Relaxed surfaces of CsTaO6B2 (Pmn21)

Miller indices refer to the conventional cell with roughly a = 7.5 Å, b = 3.9 Å, c = 9.7 Å. A slab's termination, or an adsorbate's site, needn't be the most stable one. Unless it was free, the lattice is the bulk crystal's, which may come from another functional.

A (010) slab (12 B, 6 Cs, 36 O and 6 Ta atoms), relaxed in r2SCAN+rVV10:
60
Lattice="7.5828 0 0 0 9.7719 0 0 0 28.5514" pbc="T T F"
O 3.791 5.378 8.341
Cs 3.791 8.336 8.402
O 3.791 1.427 9.976
B 2.552 2.095 10.021
B 5.03 2.095 10.021
O 2.456 3.431 10.047
O 5.127 3.431 10.047
Ta 3.791 4.949 10.048
O 1.428 1.293 10.065
O 6.155 1.293 10.065
O 1.308 8.384 10.241
O 6.275 8.384 10.241
B 1.237 7.016 10.424
B 6.346 7.016 10.424
O 2.357 6.284 10.524
O 5.226 6.284 10.524
O 0 6.393 10.533
Ta 0 0.089 10.578
Cs 0 3.798 12.027
O 3.791 4.666 12.226
O 0 0.195 12.343
Cs 3.791 8.68 12.357
Ta 3.791 4.843 14.005
O 2.348 6.154 14.113
O 5.234 6.154 14.113
O 0 6.268 14.182
B 1.236 6.922 14.16
B 6.346 6.922 14.16
O 1.336 8.27 14.18
O 6.247 8.27 14.18
O 1.443 1.268 14.438
O 6.14 1.268 14.438
O 3.791 1.382 14.37
B 2.555 2.036 14.391
B 5.028 2.036 14.391
O 2.455 3.385 14.371
O 5.128 3.385 14.371
Ta 0 9.729 14.546
Cs 0 3.794 16.194
O 3.791 5.081 16.208
O 0 9.551 16.325
Cs 3.791 8.684 16.525
O 1.434 1.398 18.027
O 6.148 1.398 18.027
O 3.791 1.507 18.019
Ta 3.791 4.974 17.974
B 2.554 2.13 18.128
B 5.028 2.13 18.128
O 2.483 3.498 18.31
O 5.1 3.498 18.31
Ta 0 0.063 18.503
O 2.363 6.179 18.486
O 5.22 6.179 18.486
B 1.239 6.981 18.531
B 6.344 6.981 18.531
O 1.336 8.317 18.504
O 6.247 8.317 18.504
O 0 6.313 18.575
Cs 0 3.45 20.149
O 0 0.492 20.21
